Relaxed point defects in B4S4As3 (P312)

Each is one defect in a periodic cell, named by the atoms that it adds and removes. Nearby atoms may have rearranged, and its site needn't be the most stable one. Unless it was free, the lattice is the bulk crystal's, which may come from another functional.

One interstitial H atom (As18B24HS24, charge +1), loosely relaxed in r2SCAN+rVV10:
67
Lattice="9.1382 5.276 0 0 10.5519 0 0 0 12.2587" pbc="T T T"
B 0.001 5.276 0.849
B 3.047 5.277 0.85
B 6.096 10.551 0.848
B 7.614 13.189 0.849
B 1.525 2.64 0.858
B 6.093 5.273 0.853
B 1.527 7.912 0.85
B 4.573 7.914 0.85
B 7.619 7.913 0.852
B 3.049 10.549 0.854
B 0 10.55 0.858
B 4.573 13.191 0.854
S 0 3.519 1.697
S 3.051 3.52 1.695
S 1.521 6.152 1.692
S 4.568 6.159 1.691
S 7.612 6.153 1.696
S 0.003 8.79 1.689
S 3.048 8.792 1.695
S 6.097 8.793 1.691
S 1.525 11.431 1.699
S 4.569 11.428 1.69
S 7.614 11.435 1.688
S 6.094 14.068 1.699
H 2.049 10.636 4.554
As 8.153 10.534 5.286
As 2.076 3.469 5.412
As 5.118 5.238 5.379
As 8.185 6.989 5.444
As 2.079 7.069 5.375
As 5.079 8.763 5.379
As 5.091 12.295 5.401
As 8.193 14.097 5.396
As 2.078 10.587 6.075
As 1.026 5.292 6.693
As 7.139 8.814 6.728
As 7.18 12.292 6.697
As 4.103 3.509 6.802
As 7.121 5.252 6.81
As 4.105 7.001 6.775
As 0.981 8.635 6.935
As 4.329 10.507 6.928
As 0.935 1.952 6.986
S 0.001 3.517 10.543
S 3.043 3.516 10.545
S 6.091 3.517 10.537
S 1.525 6.158 10.538
S 4.572 6.152 10.542
S 7.619 6.158 10.546
S 3.048 8.794 10.539
S 6.091 8.792 10.54
S 7.617 11.429 10.538
S 1.526 11.427 10.552
S 4.57 11.437 10.55
S 9.134 14.071 10.55
B 0 0 11.391
B 1.524 2.638 11.389
B 4.571 2.641 11.387
B 0.002 5.276 11.382
B 3.047 5.277 11.382
B 6.095 5.274 11.384
B 1.526 7.913 11.382
B 4.572 7.912 11.382
B 7.618 7.914 11.385
B 3.05 10.55 11.388
B 6.096 10.551 11.381
B 7.613 13.188 11.382

One interstitial H atom (As18B24HS24, charge -1), loosely relaxed in r2SCAN+rVV10:
67
Lattice="9.1382 5.276 0 0 10.5519 0 0 0 12.2587" pbc="T T T"
B 1.541 2.637 0.842
B 0.017 5.271 0.835
B 3.061 5.271 0.83
B 6.105 5.272 0.839
B 1.539 7.907 0.834
B 4.583 7.911 0.836
B 7.635 7.912 0.842
B 0.016 10.548 0.849
B 3.063 10.545 0.842
B 6.108 10.55 0.835
B 4.588 13.185 0.821
B 7.628 13.189 0.835
S 0.015 3.517 1.689
S 3.074 3.51 1.664
S 1.535 6.148 1.678
S 4.578 6.156 1.676
S 7.625 6.151 1.689
S 0.016 8.786 1.683
S 3.059 8.788 1.684
S 6.109 8.792 1.679
S 1.539 11.431 1.689
S 4.582 11.429 1.675
S 7.628 11.432 1.675
S 6.103 14.064 1.68
As 2.03 3.656 4.92
As 5.079 5.184 5.288
As 1.906 7.035 5.347
As 4.995 8.725 5.366
As 8.021 10.569 5.412
As 5.107 12.237 5.39
As 8.191 7.011 5.61
As 8.145 14.107 5.568
As 1.92 10.656 5.677
As 3.859 3.483 6.51
As 1.035 5.124 6.576
As 3.987 6.918 6.653
As 6.992 8.815 6.778
As 4.101 10.493 6.801
As 7.078 12.327 6.835
As 6.981 5.287 6.871
As 1.057 8.727 6.926
As 0.885 1.693 7.218
H 0.172 0.532 8.001
S 0.012 3.512 10.527
S 3.056 3.514 10.52
S 1.535 6.156 10.519
S 4.587 6.152 10.524
S 7.632 6.158 10.538
S 0.008 8.796 10.531
S 3.06 8.792 10.524
S 6.104 8.789 10.533
S 1.545 11.424 10.55
S 4.584 11.429 10.524
S 7.632 11.425 10.529
S 6.108 14.069 10.517
B 1.539 2.636 11.376
B 0.017 5.271 11.37
B 3.061 5.273 11.363
B 6.108 5.273 11.373
B 1.538 7.912 11.368
B 4.582 7.911 11.371
B 7.631 7.911 11.379
B 0.015 10.549 11.384
B 3.066 10.546 11.379
B 6.108 10.549 11.37
B 4.589 13.187 11.36
B 7.629 13.188 11.37

One interstitial H atom (As18B24HS24, atomic moments summing to 0.5 μB), loosely relaxed in r2SCAN+rVV10:
67
Lattice="9.1382 5.276 0 0 10.5519 0 0 0 12.2587" pbc="T T T"
B 1.545 2.637 0.843
B 0.02 5.271 0.833
B 3.068 5.274 0.825
B 6.111 5.271 0.839
B 1.546 7.909 0.836
B 4.589 7.912 0.837
B 7.637 7.91 0.844
B 3.069 10.545 0.846
B 6.115 10.549 0.839
B 4.595 13.184 0.829
B 7.636 13.188 0.836
B 0.021 10.548 0.851
S 0.019 3.517 1.687
S 3.077 3.515 1.663
S 1.541 6.146 1.671
S 4.583 6.156 1.673
S 7.629 6.15 1.691
S 0.023 8.787 1.684
S 3.065 8.788 1.688
S 6.114 8.79 1.683
S 1.544 11.432 1.691
S 4.588 11.427 1.68
S 7.635 11.432 1.678
S 6.11 14.064 1.683
As 2.027 3.654 4.946
As 5.04 5.227 5.257
As 1.941 7.045 5.299
As 4.996 8.759 5.373
As 7.991 10.565 5.386
As 5.092 12.221 5.375
As 8.115 14.103 5.457
As 8.187 7.049 5.607
As 1.932 10.673 5.682
As 3.86 3.479 6.547
As 1.016 5.139 6.585
As 3.975 6.938 6.672
As 6.965 5.269 6.79
As 1.013 8.713 6.841
As 6.987 8.838 6.841
As 7.079 12.351 6.815
As 4.102 10.511 6.871
As 0.825 1.613 7.317
H 0.116 0.45 8.036
S 0.018 3.511 10.528
S 3.063 3.511 10.521
S 1.542 6.156 10.518
S 4.594 6.152 10.523
S 7.637 6.156 10.538
S 0.016 8.795 10.534
S 3.067 8.792 10.525
S 6.11 8.788 10.534
S 4.591 11.429 10.53
S 7.637 11.425 10.526
S 6.113 14.067 10.52
S 1.552 11.423 10.556
B 1.545 2.637 11.376
B 0.022 5.271 11.367
B 3.068 5.273 11.359
B 6.114 5.271 11.372
B 1.545 7.911 11.368
B 4.589 7.91 11.371
B 7.636 7.911 11.379
B 0.021 10.548 11.385
B 3.074 10.545 11.383
B 6.115 10.548 11.372
B 4.594 13.186 11.365
B 7.635 13.186 11.37
